Relaxed point defects in Ga2S3 (Cc)

Each is one defect in a periodic cell, named by the atoms that it adds and removes. Nearby atoms may have rearranged, and its site needn't be the most stable one. Unless it was free, the lattice is the bulk crystal's, which may come from another functional.

One S vacancy (Ga20S29, charge +2), relaxed in r2SCAN:
49
Lattice="-8.492 0 5.9939 -7.547 5.6356 -6.0826 -7.547 -5.6356 -6.0826" pbc="T T T"
Ga -12.819 0.933 -9.113
S -10.81 -2.815 -8.453
S -14.059 -0.894 -8.442
S -17.217 1.016 -8.36
S -10.761 0.954 -8.332
Ga -8.247 -0.8 -6.33
Ga -10.955 -2.865 -6.157
Ga -20.29 -1.057 -6.189
Ga -14.035 2.886 -6.191
Ga -13.863 -0.917 -6.119
Ga -7.626 2.968 -6.132
S -21.514 0.872 -5.478
S -15.09 0.937 -5.457
S -11.833 2.784 -5.458
S -15.051 -2.802 -5.426
S -8.668 -2.802 -5.442
S -18.275 -0.97 -5.321
S -11.82 -1.037 -5.28
S -8.788 1.082 -5.335
S -8.626 4.734 -5.28
Ga -11.677 -4.751 -3.18
Ga -14.872 1.042 -3.152
Ga -15.097 -2.904 -3.113
Ga -8.696 -2.8 -3.079
Ga -18.307 2.797 -3.077
Ga -11.873 2.764 -3.135
Ga -5.483 2.789 -3.081
Ga -8.495 0.985 -3.003
S -6.454 -2.783 -2.451
S -16.08 -0.86 -2.453
S -12.827 -2.803 -2.44
S -9.737 -0.859 -2.374
S -3.326 -0.897 -2.363
S -16.086 2.879 -2.436
S -9.671 2.871 -2.381
S -12.924 4.718 -2.415
S -6.417 0.942 -2.311
S -12.852 0.963 -2.302
Ga -12.482 -3.368 -0.298
Ga -3.113 -0.973 -0.052
Ga -9.455 -0.84 -0.084
Ga -9.72 2.88 -0.061
S -4.405 0.832 0.632
S -13.94 2.744 0.587
S -10.607 -2.754 0.681
S -10.758 0.913 0.652
S -7.438 -0.956 0.763
Ga -10.554 0.935 2.96
S -8.528 0.978 3.836

One S vacancy (Ga20S29, charge -2), relaxed in r2SCAN:
49
Lattice="-8.492 0 5.9939 -7.547 5.6356 -6.0826 -7.547 -5.6356 -6.0826" pbc="T T T"
Ga -12.811 0.892 -9.228
S -10.833 -2.865 -8.458
S -14.051 -0.937 -8.463
S -17.267 0.974 -8.378
S -10.798 1.004 -8.323
Ga -13.862 -0.976 -6.152
Ga -14.051 2.845 -6.213
Ga -10.798 -2.819 -6.118
Ga -20.339 -0.959 -6.149
Ga -7.742 2.85 -6.058
S -15.081 -2.829 -5.479
S -21.504 0.862 -5.483
S -15.063 0.888 -5.465
S -11.851 2.83 -5.46
S -8.634 -2.774 -5.433
S -11.815 -1.004 -5.36
S -8.915 1.046 -5.373
S -8.607 4.771 -5.377
S -18.303 -1.047 -5.297
Ga -8.74 -2.889 -3.181
Ga -18.239 2.75 -3.212
Ga -11.774 -4.656 -3.115
Ga -15.095 -2.793 -3.136
Ga -14.935 0.887 -3.128
Ga -8.57 0.97 -3.145
Ga -5.493 2.739 -3.1
Ga -11.919 2.799 -3.134
S -6.498 -2.872 -2.455
S -12.924 -2.836 -2.446
S -16.102 -0.895 -2.38
S -9.702 -0.913 -2.361
S -3.288 -0.935 -2.391
S -12.857 0.961 -2.354
S -16.072 2.794 -2.402
S -9.718 2.851 -2.382
S -12.948 4.722 -2.392
S -6.503 0.936 -2.339
Ga -3.119 -0.926 -0.065
Ga -9.753 2.831 -0.078
Ga -9.475 -1.014 -0.047
Ga -13.058 -2.365 0.091
Ga -15.472 -0.733 0.207
S -10.549 -2.899 0.614
S -10.752 0.838 0.618
S -4.373 0.883 0.629
S -13.978 2.749 0.583
S -7.4 -0.958 0.699
Ga -10.565 0.919 2.93
S -8.52 0.992 3.706

One S vacancy (Ga20S29, charge +1, atomic moments summing to 0.7 μB), loosely relaxed in r2SCAN:
49
Lattice="-8.492 0 5.9939 -7.547 5.6356 -6.0826 -7.547 -5.6356 -6.0826" pbc="T T T"
Ga -12.792 0.963 -9.231
S -14.004 -0.868 -8.482
S -10.799 -2.861 -8.394
S -10.754 1.01 -8.329
S -17.596 1.09 -8.113
Ga -9.275 -0.67 -6.627
Ga -20.303 -1.091 -6.185
Ga -14.007 2.885 -6.202
Ga -10.912 -3.022 -6.078
Ga -13.839 -0.878 -6.145
Ga -7.632 2.947 -6.047
S -21.263 0.957 -5.59
S -11.803 2.749 -5.463
S -15.003 -2.763 -5.43
S -11.748 -1.068 -5.367
S -15.043 0.958 -5.447
S -8.75 -2.8 -5.345
S -18.296 -0.962 -5.285
S -8.79 1.16 -5.256
S -8.576 4.827 -5.336
Ga -11.934 -4.82 -3.267
Ga -15.135 -2.773 -3.069
Ga -8.822 -2.835 -3.061
Ga -14.879 0.972 -3.099
Ga -11.846 2.71 -3.128
Ga -5.458 2.775 -3.059
Ga -8.476 0.991 -3.017
Ga -18.216 2.839 -3.043
S -12.851 -2.84 -2.524
S -6.543 -2.847 -2.46
S -3.298 -0.897 -2.355
S -16.09 -0.822 -2.431
S -16.031 2.87 -2.362
S -9.658 2.889 -2.354
S -13.004 4.602 -2.417
S -9.725 -0.837 -2.308
S -12.819 0.909 -2.316
S -6.416 0.964 -2.254
Ga -11.894 -3.649 -0.565
Ga -3.071 -1.018 -0.046
Ga -9.366 -0.773 -0.042
Ga -9.667 2.938 -0.044
S -4.476 0.727 0.569
S -13.927 2.72 0.621
S -7.327 -0.914 0.745
S -10.695 0.961 0.66
S -10.417 -2.663 0.775
Ga -10.509 0.939 2.967
S -8.483 1.011 3.807

One Ga vacancy (Ga19S30, charge -3), relaxed in r2SCAN:
49
Lattice="-8.492 0 5.9939 -7.547 5.6356 -6.0826 -7.547 -5.6356 -6.0826" pbc="T T T"
Ga -12.841 0.986 -9.209
S -14.032 -0.883 -8.468
S -10.83 -2.836 -8.42
S -17.243 0.999 -8.333
S -10.814 1.02 -8.349
Ga -20.305 -0.969 -6.156
Ga -13.873 -0.955 -6.151
Ga -14.06 2.834 -6.196
Ga -10.761 -2.815 -6.06
Ga -7.746 2.775 -6.055
S -15.056 -2.82 -5.462
S -21.466 0.9 -5.506
S -8.633 -2.75 -5.442
S -15.057 0.897 -5.434
S -8.691 0.89 -5.405
S -11.843 2.83 -5.448
S -18.265 -1.032 -5.321
S -11.839 -1.004 -5.34
S -8.574 4.718 -5.346
Ga -8.741 -2.878 -3.236
Ga -8.495 0.95 -3.21
Ga -18.285 2.801 -3.19
Ga -11.728 -4.684 -3.095
Ga -15.151 -2.722 -3.097
Ga -14.962 0.853 -3.072
Ga -11.902 2.771 -3.13
Ga -5.475 2.771 -3.094
S -12.906 -2.839 -2.417
S -6.516 -2.816 -2.42
S -16.122 -0.884 -2.366
S -9.688 -0.894 -2.38
S -16.1 2.811 -2.411
S -9.7 2.825 -2.4
S -12.928 4.722 -2.393
S -3.307 -0.895 -2.345
S -12.882 0.994 -2.297
S -6.508 1.041 -2.216
Ga -12.909 -2.65 -0.058
Ga -9.514 -0.975 -0.089
Ga -9.716 2.827 -0.094
Ga -3.082 -0.92 -0.03
S -10.609 -2.889 0.593
S -10.758 0.872 0.61
S -13.955 2.803 0.597
S -7.462 -0.995 0.736
S -4.364 0.875 0.678
S -13.835 -1.006 0.815
Ga -10.585 0.952 2.93
S -8.518 0.991 3.667

One Ga vacancy (Ga19S30, charge -2, atomic moments summing to 0.6 μB), relaxed in r2SCAN:
49
Lattice="-8.492 0 5.9939 -7.547 5.6356 -6.0826 -7.547 -5.6356 -6.0826" pbc="T T T"
Ga -12.818 0.967 -9.171
S -14.038 -0.88 -8.459
S -10.814 -2.828 -8.406
S -17.214 0.989 -8.29
S -10.777 0.983 -8.334
Ga -14.078 2.841 -6.175
Ga -20.289 -0.953 -6.145
Ga -13.883 -0.955 -6.14
Ga -10.794 -2.826 -6.043
Ga -7.766 2.79 -6.03
S -15.08 -2.814 -5.453
S -21.486 0.905 -5.483
S -11.855 2.835 -5.461
S -8.672 -2.816 -5.424
S -15.084 0.891 -5.413
S -8.726 0.91 -5.392
S -8.607 4.742 -5.367
S -18.255 -0.998 -5.285
S -11.854 -1.006 -5.324
Ga -8.748 -2.888 -3.222
Ga -8.474 0.956 -3.2
Ga -18.279 2.781 -3.155
Ga -11.671 -4.737 -3.107
Ga -15.108 -2.763 -3.112
Ga -14.889 0.877 -3.064
Ga -11.857 2.796 -3.137
Ga -5.461 2.778 -3.081
S -12.856 -2.879 -2.474
S -6.505 -2.831 -2.41
S -9.684 -0.883 -2.388
S -3.292 -0.89 -2.377
S -16.095 2.782 -2.399
S -9.665 2.842 -2.383
S -12.914 4.722 -2.384
S -12.809 1.011 -2.313
S -6.462 1.004 -2.249
S -15.88 -0.906 -2.127
Ga -12.951 -2.727 -0.171
Ga -9.527 -0.939 -0.106
Ga -9.74 2.86 -0.087
Ga -3.117 -0.918 -0.047
S -14.137 -0.995 0.346
S -10.742 -2.788 0.61
S -10.763 0.896 0.626
S -13.964 2.84 0.608
S -4.404 0.856 0.677
S -7.501 -1.005 0.765
Ga -10.555 0.974 2.944
S -8.493 0.99 3.694

One interstitial S atom (Ga20S31, charge -2), loosely relaxed in r2SCAN:
51
Lattice="-8.492 0 5.9939 -7.547 5.6356 -6.0826 -7.547 -5.6356 -6.0826" pbc="T T T"
Ga -12.777 1.42 -9.404
S -10.84 -2.864 -8.435
S -13.943 -0.797 -8.401
S -17.349 0.955 -8.398
S -10.83 1.013 -8.411
Ga -10.843 -2.834 -6.127
Ga -13.85 -0.92 -6.116
Ga -7.686 2.777 -6.046
Ga -14.184 2.77 -5.793
S -21.48 0.628 -5.633
S -11.846 2.858 -5.511
S -15.02 -2.861 -5.436
S -8.639 -2.844 -5.351
S -18.257 -1.083 -5.436
S -8.882 0.904 -5.353
S -11.808 -1.07 -5.251
S -8.62 4.624 -5.244
S -15.01 0.776 -5.064
S -5.401 -2.129 -4.35
Ga -18.174 2.723 -3.188
Ga -11.661 2.888 -3.234
Ga -11.84 -4.682 -3.135
Ga -15.24 -2.795 -3.106
Ga -8.477 0.916 -3.088
Ga -8.773 -2.853 -3.007
Ga -5.542 2.848 -3.009
S -16.553 -1.005 -2.602
Ga -14.721 0.676 -2.603
S -12.449 1.026 -2.521
S -12.92 4.656 -2.483
S -12.975 -2.793 -2.403
S -3.167 -0.932 -2.354
S -9.476 2.896 -2.418
S -9.734 -0.877 -2.315
S -6.419 0.921 -2.315
S -15.991 2.686 -2.329
S -6.764 -2.987 -1.953
S -14.159 -0.24 -0.538
Ga -16.211 -0.934 -0.278
Ga -12.748 4.481 -0.159
Ga -12.9 -2.979 -0.1
Ga -3.081 -0.935 -0.063
Ga -9.657 2.789 -0.123
Ga -9.517 -0.972 -0.015
S -10.592 -2.914 0.564
S -10.762 0.874 0.629
S -4.368 0.864 0.622
S -13.962 2.708 0.669
S -7.559 -0.978 0.988
Ga -10.548 0.941 2.939
S -8.527 0.966 3.792

One interstitial S atom (Ga20S31, charge -1, atomic moments summing to 0.6 μB), loosely relaxed in r2SCAN:
51
Lattice="-8.492 0 5.9939 -7.547 5.6356 -6.0826 -7.547 -5.6356 -6.0826" pbc="T T T"
Ga -12.826 1.073 -9.243
S -10.819 -2.838 -8.435
S -13.996 -0.873 -8.413
S -17.276 0.959 -8.39
S -10.8 0.993 -8.36
Ga -10.845 -2.823 -6.118
Ga -13.851 -0.946 -6.107
Ga -7.685 2.799 -6.061
Ga -14.133 2.799 -5.943
S -21.503 0.649 -5.535
S -11.84 2.833 -5.487
S -15.024 -2.862 -5.436
S -8.629 -2.807 -5.393
S -18.262 -1.078 -5.391
S -8.901 0.943 -5.367
S -11.818 -1.048 -5.251
S -15.064 0.824 -5.254
S -8.598 4.638 -5.228
Ga -18.251 2.759 -3.178
Ga -11.787 2.833 -3.205
Ga -11.777 -4.691 -3.111
Ga -8.732 -2.855 -3.06
Ga -15.155 -2.817 -3.103
Ga -8.492 0.92 -3.093
Ga -5.501 2.787 -3.056
Ga -14.849 0.805 -2.888
S -16.4 -0.936 -2.602
S -12.926 -2.816 -2.351
S -12.671 0.997 -2.422
S -16.046 2.751 -2.365
S -9.595 2.835 -2.394
S -12.928 4.685 -2.446
S -9.723 -0.898 -2.335
S -3.209 -0.911 -2.312
S -6.434 0.918 -2.313
S -6.632 -2.94 -2.128
Ga -16.205 -0.859 -0.265
S -14.104 -0.314 -0.242
Ga -9.687 2.78 -0.091
Ga -12.751 4.505 -0.127
Ga -12.841 -3.048 -0.043
Ga -9.514 -0.985 -0.029
Ga -3.069 -0.938 -0.019
S -10.566 -2.943 0.592
S -13.954 2.706 0.627
S -10.762 0.848 0.654
S -4.353 0.871 0.652
S -7.515 -0.979 0.889
S -13.864 -1.92 1.507
Ga -10.546 0.938 2.963
S -8.515 0.984 3.802

One interstitial Ga atom (Ga21S30, charge +3), relaxed in r2SCAN:
51
Lattice="-8.492 0 5.9939 -7.547 5.6356 -6.0826 -7.547 -5.6356 -6.0826" pbc="T T T"
Ga -12.73 0.812 -9.214
S -10.783 -2.825 -8.475
S -14.051 -0.937 -8.47
S -17.156 0.965 -8.383
S -10.774 0.96 -8.253
Ga -10.846 -2.805 -6.153
Ga -20.227 -0.993 -6.219
Ga -13.811 -0.951 -6.133
Ga -14.021 2.853 -6.042
S -8.6 -2.869 -5.464
S -15.006 -2.84 -5.497
S -21.506 0.851 -5.494
S -15.069 0.892 -5.472
S -8.679 0.901 -5.431
S -11.798 2.769 -5.438
S -8.565 4.688 -5.364
S -18.212 -0.992 -5.347
S -11.771 -0.994 -5.312
Ga -15.058 -2.891 -3.177
Ga -8.781 -2.84 -3.171
Ga -5.413 -0.899 -3.175
Ga -14.848 0.931 -3.152
Ga -18.218 2.63 -3.218
Ga -5.391 2.838 -3.171
Ga -11.668 -4.719 -3.105
Ga -8.615 0.915 -3.14
Ga -11.856 2.764 -3.109
S -16.09 -0.915 -2.469
S -16.051 2.817 -2.486
S -12.846 -2.815 -2.441
S -6.47 -2.847 -2.399
S -9.757 -0.912 -2.387
S -3.224 -0.93 -2.359
S -9.612 2.844 -2.432
S -12.907 4.716 -2.429
S -12.817 0.948 -2.309
S -6.45 0.941 -2.296
Ga -12.837 -2.932 -0.159
Ga -16.062 -0.957 -0.189
Ga -16.119 2.861 -0.17
Ga -9.484 -0.945 -0.069
Ga -9.673 2.865 -0.106
Ga -3.11 -0.956 0.084
S -13.856 -0.96 0.546
S -13.901 2.763 0.542
S -10.663 -2.86 0.577
S -10.735 0.892 0.587
S -7.424 -0.924 0.706
S -4.341 0.886 0.657
Ga -10.481 1.022 2.857
S -8.493 0.961 3.766

One interstitial Ga atom (Ga21S30, charge +1), loosely relaxed in r2SCAN:
51
Lattice="-8.492 0 5.9939 -7.547 5.6356 -6.0826 -7.547 -5.6356 -6.0826" pbc="T T T"
Ga -12.701 1.034 -9.136
S -10.623 1.319 -8.462
S -10.811 -2.661 -8.412
S -13.999 -0.789 -8.441
S -17.177 0.942 -8.351
Ga -10.882 -2.811 -6.097
Ga -20.291 -0.953 -6.133
Ga -13.862 -0.976 -6.147
Ga -14.077 2.709 -6.128
Ga -7.571 2.762 -6.035
S -15.086 -2.884 -5.519
S -8.649 -2.886 -5.451
S -8.628 4.632 -5.517
S -21.551 0.869 -5.448
S -8.72 0.866 -5.409
S -11.887 2.796 -5.437
S -18.236 -0.968 -5.344
S -11.847 -1.014 -5.273
S -15.091 0.817 -5.325
Ga -15.121 -2.95 -3.233
Ga -11.666 -4.767 -3.099
Ga -8.665 -2.912 -3.134
Ga -8.489 0.969 -3.121
Ga -11.846 2.745 -3.116
Ga -14.593 0.664 -3.047
Ga -5.485 2.868 -3.028
S -12.958 -2.925 -2.498
S -9.693 -0.914 -2.513
S -16.076 -1.011 -2.443
S -3.738 -0.68 -2.36
S -9.639 2.877 -2.449
S -12.928 4.678 -2.382
S -6.484 -2.801 -2.34
S -12.533 0.806 -2.337
S -15.779 2.422 -2.256
S -6.483 1.063 -2.235
Ga -13.059 -2.825 -0.205
Ga -9.754 -0.96 -0.247
Ga -15.991 -0.983 -0.11
Ga -3.183 -0.976 -0.131
Ga -9.752 2.877 -0.135
S -10.855 -2.848 0.394
S -7.617 -1.016 0.646
S -10.809 0.924 0.605
S -13.945 -1.013 0.684
S -4.352 0.86 0.69
S -13.873 2.793 0.681
Ga -10.923 -2.375 2.678
Ga -8.746 -1.242 2.677
Ga -10.845 1.009 2.936
S -8.692 0.89 3.736

One interstitial Ga atom (Ga21S30, charge +2, atomic moments summing to 0.7 μB), relaxed in r2SCAN:
51
Lattice="-8.492 0 5.9939 -7.547 5.6356 -6.0826 -7.547 -5.6356 -6.0826" pbc="T T T"
Ga -12.892 0.896 -9.188
S -10.853 -2.776 -8.475
S -14.135 -0.927 -8.486
S -17.227 0.968 -8.356
S -10.853 0.939 -8.35
Ga -10.885 -2.777 -6.153
Ga -13.888 -0.983 -6.192
Ga -14.024 2.721 -6.23
Ga -20.324 -0.98 -6.111
Ga -7.684 2.803 -6.029
S -15.087 -2.861 -5.486
S -21.558 0.864 -5.513
S -15.132 0.864 -5.457
S -11.845 2.772 -5.475
S -8.674 -2.837 -5.441
S -18.258 -0.989 -5.378
S -8.726 0.86 -5.396
S -8.613 4.675 -5.352
S -11.873 -0.995 -5.317
Ga -11.677 -4.638 -3.168
Ga -15.103 -2.747 -3.199
Ga -14.875 0.835 -3.163
Ga -11.863 2.667 -3.179
Ga -18.452 2.752 -3.202
Ga -8.713 -2.876 -3.128
Ga -8.499 0.906 -3.087
Ga -5.529 2.765 -3.092
S -12.919 -2.822 -2.454
S -6.488 -2.833 -2.436
S -16.192 -0.895 -2.43
S -9.776 -0.919 -2.431
S -3.353 -0.91 -2.359
S -16.205 2.633 -2.403
S -9.685 2.806 -2.44
S -12.862 4.705 -2.417
S -6.456 0.943 -2.272
S -12.885 0.958 -2.255
S -16.202 -4.471 -2.223
Ga -9.66 -0.978 -0.15
Ga -12.971 -2.815 -0.137
Ga -15.96 -0.965 -0.104
Ga -9.754 2.845 -0.126
Ga -3.128 -0.955 -0.041
S -7.458 -0.948 0.456
S -10.736 -2.872 0.582
S -10.779 0.881 0.62
S -4.371 0.882 0.634
S -13.946 2.761 0.578
S -13.913 -1.012 0.706
Ga -7.688 -0.834 2.867
Ga -10.721 0.964 2.915

S in place of one Ga atom (Ga19S31, charge +3), loosely relaxed in r2SCAN:
50
Lattice="-8.492 0 5.9939 -7.547 5.6356 -6.0826 -7.547 -5.6356 -6.0826" pbc="T T T"
Ga -12.717 0.976 -9.12
S -17.128 0.937 -8.493
S -10.777 -2.777 -8.448
S -13.986 -0.867 -8.442
S -10.65 1.054 -8.319
Ga -20.355 -0.801 -6.257
Ga -14.022 2.619 -6.172
Ga -10.81 -2.791 -6.142
Ga -13.806 -1.06 -6.147
S -7.64 2.831 -5.984
S -15.094 -2.88 -5.462
S -15.115 0.735 -5.534
S -8.603 -2.714 -5.421
S -21.6 0.934 -5.426
S -11.844 2.763 -5.397
S -11.795 -1.022 -5.266
S -8.648 1.02 -5.313
S -18.459 -1.113 -5.213
S -8.548 4.422 -5.131
Ga -18.322 2.807 -3.37
Ga -14.835 0.936 -3.278
Ga -15.117 -2.81 -3.156
S -15.936 3.152 -3.21
Ga -11.672 -4.63 -3.126
Ga -8.618 -2.84 -3.11
Ga -11.894 2.808 -3.073
Ga -5.454 2.797 -2.965
Ga -8.464 1.018 -2.922
S -12.898 -2.759 -2.477
S -16.148 -0.786 -2.459
S -3.226 -0.912 -2.356
S -9.684 2.883 -2.351
S -12.921 4.799 -2.446
S -6.408 -2.753 -2.348
S -9.639 -0.882 -2.333
S -6.388 0.94 -2.242
S -12.923 1.055 -2.222
Ga -13.073 -2.756 -0.186
Ga -15.895 -0.888 -0.169
Ga -9.766 -1 -0.062
Ga -3.132 -1.026 -0.076
Ga -9.765 2.858 -0.055
S -10.851 -2.927 0.439
S -4.257 0.846 0.64
S -14.101 2.851 0.613
S -13.902 -0.932 0.734
S -10.797 0.891 0.673
S -7.752 -1.414 1.155
Ga -10.545 0.977 2.982
S -8.512 1.032 3.813

S in place of one Ga atom (Ga19S31, charge +1), loosely relaxed in r2SCAN:
50
Lattice="-8.492 0 5.9939 -7.547 5.6356 -6.0826 -7.547 -5.6356 -6.0826" pbc="T T T"
Ga -12.787 0.984 -9.135
S -13.984 -0.875 -8.462
S -10.727 -2.742 -8.381
S -17.147 0.995 -8.398
S -10.723 1.068 -8.344
S -8.231 2.484 -6.432
Ga -13.803 -1.083 -6.19
Ga -10.815 -2.82 -6.099
Ga -14.025 2.625 -6.137
Ga -20.185 -0.941 -6.025
S -15.028 -2.923 -5.461
S -15.086 0.731 -5.512
S -8.604 -2.815 -5.384
S -18.073 -0.841 -5.359
S -8.997 0.801 -5.362
S -21.537 0.904 -5.423
S -11.873 2.808 -5.374
S -8.542 4.184 -5.431
S -11.831 -1.067 -5.23
Ga -18.347 2.857 -3.293
Ga -15.107 -2.798 -3.153
Ga -14.849 0.937 -3.242
Ga -5.349 2.847 -3.181
S -15.961 3.147 -3.159
Ga -11.684 -4.665 -3.053
Ga -8.636 -2.82 -3.075
Ga -8.42 1.064 -3.065
Ga -11.9 2.848 -3.041
S -12.906 -2.766 -2.429
S -16.155 -0.797 -2.433
S -9.674 2.879 -2.379
S -6.428 -2.731 -2.312
S -3.273 -0.857 -2.348
S -9.58 -0.831 -2.309
S -12.905 1.041 -2.261
S -6.375 1.056 -2.306
S -12.879 4.794 -2.301
Ga -13.109 -2.752 -0.133
Ga -15.999 -0.901 -0.111
Ga -9.693 2.923 -0.057
Ga -3.121 -0.985 -0.046
Ga -9.74 -0.929 -0.037
S -10.875 -2.817 0.495
S -13.696 2.849 0.627
S -13.977 -0.92 0.746
S -4.287 0.855 0.701
S -10.768 0.965 0.68
S -7.751 -1.416 1.197
Ga -10.553 1.023 2.998
S -8.496 1.024 3.786

S in place of one Ga atom (Ga19S31, charge +2, atomic moments summing to 0.7 μB), loosely relaxed in r2SCAN:
50
Lattice="-8.492 0 5.9939 -7.547 5.6356 -6.0826 -7.547 -5.6356 -6.0826" pbc="T T T"
Ga -12.743 0.997 -9.113
S -13.974 -0.861 -8.467
S -10.734 -2.746 -8.41
S -17.143 0.963 -8.436
S -10.673 1.089 -8.314
Ga -13.802 -1.069 -6.181
S -7.965 2.595 -6.183
Ga -10.824 -2.809 -6.117
Ga -20.262 -0.88 -6.116
Ga -14.05 2.62 -6.146
S -15.039 -2.909 -5.466
S -15.117 0.724 -5.523
S -8.615 -2.791 -5.399
S -21.559 0.917 -5.41
S -11.887 2.785 -5.387
S -11.81 -1.034 -5.255
S -18.206 -0.938 -5.29
S -8.887 0.882 -5.332
S -8.612 4.279 -5.315
Ga -14.857 0.934 -3.258
Ga -18.336 2.855 -3.334
Ga -15.106 -2.803 -3.157
S -15.954 3.151 -3.157
Ga -11.681 -4.651 -3.083
Ga -8.629 -2.837 -3.086
Ga -11.903 2.831 -3.056
Ga -5.373 2.844 -3.116
Ga -8.445 1.037 -2.991
S -12.898 -2.758 -2.45
S -3.271 -0.863 -2.379
S -16.159 -0.799 -2.445
S -9.681 2.881 -2.369
S -12.895 4.797 -2.352
S -6.423 -2.733 -2.32
S -9.603 -0.859 -2.309
S -12.912 1.033 -2.267
S -6.373 1.025 -2.31
Ga -13.099 -2.754 -0.159
Ga -3.183 -1.006 -0.089
Ga -15.974 -0.915 -0.139
Ga -9.703 2.901 -0.062
Ga -9.751 -0.96 -0.041
S -10.869 -2.862 0.471
S -13.692 2.807 0.62
S -13.965 -0.931 0.74
S -10.767 0.944 0.673
S -4.296 0.856 0.673
S -7.758 -1.415 1.192
Ga -10.54 1.014 2.989
S -8.494 1.026 3.795

Ga in place of one S atom (Ga21S29, charge +1), relaxed in r2SCAN:
50
Lattice="-8.492 0 5.9939 -7.547 5.6356 -6.0826 -7.547 -5.6356 -6.0826" pbc="T T T"
Ga -12.794 0.835 -9.209
S -10.807 -2.842 -8.469
S -14.044 -0.997 -8.463
S -17.23 0.977 -8.367
S -10.797 0.999 -8.303
Ga -20.26 -0.954 -6.211
Ga -14.016 2.929 -6.194
Ga -10.943 -2.798 -6.147
Ga -13.869 -0.924 -6.13
Ga -7.702 2.924 -6.118
Ga -7.668 -0.785 -5.977
S -8.741 -2.821 -5.489
S -21.476 0.881 -5.484
S -15.061 0.965 -5.485
S -11.823 2.856 -5.472
S -15.048 -2.78 -5.391
S -8.946 1.074 -5.437
S -18.252 -1.017 -5.318
S -11.84 -0.977 -5.297
S -8.607 4.765 -5.305
Ga -5.776 -1.082 -4.47
Ga -8.787 -2.877 -3.194
Ga -8.57 0.935 -3.176
Ga -5.403 2.747 -3.188
Ga -18.244 2.761 -3.156
Ga -14.873 1.001 -3.136
Ga -11.841 2.818 -3.141
Ga -11.751 -4.611 -3.049
Ga -15.074 -2.777 -3.037
S -6.329 0.702 -2.709
S -6.493 -2.827 -2.566
S -9.727 -0.905 -2.404
S -3.236 -0.899 -2.35
S -12.809 0.996 -2.354
S -9.602 2.834 -2.375
S -16.057 2.876 -2.438
S -12.91 4.748 -2.421
S -16.096 -0.815 -2.333
S -12.895 -2.738 -2.23
Ga -9.49 -0.957 -0.083
Ga -9.708 2.833 -0.053
Ga -3.118 -0.873 -0.005
Ga -12.814 -2.696 0.177
S -13.947 2.789 0.515
S -10.549 -2.893 0.625
S -7.417 -0.883 0.648
S -10.753 0.859 0.635
S -4.421 0.917 0.692
Ga -10.5 0.943 2.94
S -8.475 1.004 3.774

Ga in place of one S atom (Ga21S29, charge +3), loosely relaxed in r2SCAN:
50
Lattice="-8.492 0 5.9939 -7.547 5.6356 -6.0826 -7.547 -5.6356 -6.0826" pbc="T T T"
Ga -12.787 0.881 -9.183
S -10.8 -2.772 -8.502
S -14.085 -0.899 -8.461
S -17.256 0.99 -8.325
S -10.786 0.958 -8.31
Ga -20.298 -1.056 -6.258
Ga -10.816 -2.717 -6.178
Ga -13.849 -0.914 -6.114
Ga -14.072 2.888 -6.091
Ga -7.722 2.889 -6.15
Ga -7.341 -0.891 -5.84
S -21.531 0.871 -5.519
S -11.847 2.801 -5.489
S -8.692 4.743 -5.455
S -15.08 -2.768 -5.434
S -8.59 -2.821 -5.411
S -18.3 -0.937 -5.358
S -15.107 0.922 -5.434
S -8.716 0.922 -5.399
S -11.806 -0.958 -5.293
Ga -5.697 -0.806 -3.742
Ga -11.683 -4.746 -3.218
Ga -18.292 2.719 -3.165
Ga -11.871 2.804 -3.158
Ga -15.129 -2.858 -3.105
Ga -8.793 -2.855 -3.134
Ga -14.871 0.98 -3.107
Ga -8.636 1.001 -3.115
Ga -5.436 2.857 -3.136
S -12.842 -2.807 -2.495
S -3.407 -0.892 -2.517
S -16.106 2.858 -2.465
S -12.958 4.735 -2.476
S -6.498 -2.799 -2.438
S -9.761 -0.873 -2.396
S -9.644 2.924 -2.435
S -6.47 0.943 -2.334
S -12.818 1.003 -2.317
S -15.94 -0.881 -2.166
Ga -12.513 -3.351 -0.36
Ga -3.225 -0.922 -0.084
Ga -9.477 -0.834 -0.111
Ga -9.727 2.929 -0.105
S -10.62 -2.768 0.618
S -10.782 0.946 0.566
S -4.363 0.957 0.577
S -13.987 2.758 0.559
S -7.446 -0.891 0.719
Ga -10.556 1.017 2.854
S -8.56 0.961 3.763

Ga in place of one S atom (Ga21S29, charge +5), relaxed in r2SCAN:
50
Lattice="-8.492 0 5.9939 -7.547 5.6356 -6.0826 -7.547 -5.6356 -6.0826" pbc="T T T"
Ga -12.771 0.931 -8.527
S -10.762 -2.779 -8.44
S -14.086 -0.887 -8.383
S -17.105 0.843 -8.327
Ga -8.095 -4.709 -6.333
Ga -11.014 -2.773 -6.139
Ga -13.891 -0.933 -6.04
Ga -14.044 2.879 -6.024
S -11.769 2.725 -5.479
S -14.966 -2.886 -5.424
S -8.677 -2.764 -5.356
S -18.173 -1.046 -5.357
S -15.119 0.924 -5.389
S -8.692 0.916 -5.413
S -11.794 -0.895 -5.338
S -8.671 4.694 -5.262
Ga -11.778 2.676 -3.164
Ga -18.289 2.816 -3.213
Ga -15.017 -2.707 -3.149
Ga -8.392 0.906 -3.088
Ga -14.846 0.999 -3.114
Ga -11.606 -4.761 -3.025
Ga -5.463 2.8 -3.002
Ga -8.618 -2.934 -2.89
S -19.14 0.82 -2.729
S -9.579 2.794 -2.458
S -16.073 2.894 -2.473
S -12.893 4.654 -2.452
S -12.833 -2.834 -2.449
S -16.124 -0.861 -2.409
S -9.631 -0.94 -2.395
S -3.342 -0.923 -2.356
S -6.383 -2.777 -2.276
S -12.827 0.971 -2.232
S -6.377 0.964 -2.21
Ga -12.593 -2.155 -0.331
Ga -12.453 4.146 -0.311
Ga -15.839 -0.797 -0.16
Ga -16.103 2.796 -0.209
Ga -9.361 -0.907 -0.084
Ga -3.319 -0.931 -0.055
Ga -9.583 2.829 -0.136
S -10.613 -2.774 0.533
S -10.681 0.892 0.57
S -4.4 0.911 0.741
S -13.972 2.81 0.655
S -7.376 -0.902 0.833
S -13.943 -1.058 0.933
Ga -10.738 0.937 2.842
S -8.491 0.917 3.605
